Relaxed structures: GaAs0.0625Sb0.9375/Al0.75Ga0.25As0.0625Sb0.9375 on GaSb(001)

Each layer is strained to the substrate's lattice, and an alloy is one quasirandom cell.

A superlattice of the two layers (Al19As3Ga29Sb45), relaxed in r2SCAN:
96
Lattice="8.6394 0 0 0 8.6394 0 0 0 36.5671" pbc="T T T"
Ga 0.004 4.322 0.74
Ga 4.316 4.333 0.72
Ga 0.1 8.635 0.829
Ga 4.22 8.624 0.808
Sb 2.165 4.328 2.247
Sb 6.475 4.324 2.246
Sb 6.475 8.633 2.249
As 2.165 8.631 2.255
Ga 2.165 2.066 3.68
Ga 2.162 6.573 3.693
Ga 6.476 2.155 3.758
Ga 6.478 6.482 3.767
Sb 0.016 2.144 5.244
Sb 4.305 2.143 5.254
Sb 0.015 6.495 5.255
Sb 4.305 6.495 5.259
Ga 0 0.002 6.789
Ga 4.32 0.001 6.793
Ga 0.013 4.317 6.768
Ga 4.307 4.318 6.773
Sb 2.159 0.001 8.308
Sb 6.481 0.001 8.308
Sb 2.159 4.319 8.306
Sb 6.481 4.319 8.313
Ga 2.159 2.161 9.824
Ga 2.159 6.479 9.823
Ga 6.481 6.498 9.849
Ga 6.48 2.142 9.851
Sb 0.018 2.144 11.365
Sb 4.302 2.144 11.364
Sb 0.018 6.496 11.365
Sb 4.302 6.496 11.36
Ga 0.099 0.001 12.931
Ga 0.003 4.318 12.853
Ga 4.317 4.321 12.85
Ga 4.221 8.638 12.928
As 2.161 0 14.363
Sb 2.161 4.321 14.364
Sb 6.478 4.321 14.369
Sb 6.479 8.638 14.361
Ga 2.169 2.063 15.794
Ga 2.157 6.577 15.798
Ga 6.471 2.152 15.876
Ga 6.481 6.487 15.882
Sb 0.019 2.139 17.363
Sb 4.301 2.138 17.378
Sb 0.021 6.5 17.371
Sb 4.298 6.501 17.365
Al 8.638 0 18.938
Al 0.024 4.319 18.896
Al 4.297 4.326 18.895
Al 4.32 8.632 18.942
Sb 6.477 4.33 20.431
Sb 2.162 4.323 20.472
Sb 2.159 8.635 20.486
Sb 6.48 8.627 20.487
Al 2.161 2.164 22.016
Al 6.479 2.173 21.999
Al 2.17 6.474 22.03
Ga 6.479 6.464 22.017
Sb 8.633 2.171 23.55
Sb 4.326 2.163 23.552
Sb 4.335 6.476 23.589
Sb 8.631 6.469 23.554
Al 4.327 0.023 25.125
Al 8.633 0.003 25.088
Al 4.323 4.297 25.126
Ga 8.634 4.319 25.09
Sb 2.14 0.024 26.65
Sb 2.132 4.296 26.643
Sb 6.5 0.02 26.662
Sb 6.508 4.302 26.652
Al 2.149 6.476 28.148
Ga 6.493 6.477 28.149
Al 2.047 2.165 28.244
Ga 6.575 2.166 28.225
Sb 4.33 2.168 29.674
As 8.627 2.165 29.68
Sb 4.331 6.473 29.672
Sb 8.63 6.477 29.69
Al 8.628 0.11 31.112
Al 8.619 4.211 31.129
Al 4.329 0.003 31.203
Al 4.339 4.318 31.225
Sb 2.134 0.022 32.689
Sb 6.503 0.018 32.717
Sb 2.133 4.298 32.697
Sb 6.505 4.306 32.769
Al 2.135 6.481 34.215
Al 6.481 2.134 34.316
Al 2.159 2.158 34.263
Ga 6.511 6.508 34.271
Sb 0.024 2.136 35.833
Sb 4.296 2.136 35.826
Sb 0.02 6.501 35.817
Sb 4.305 6.5 35.764
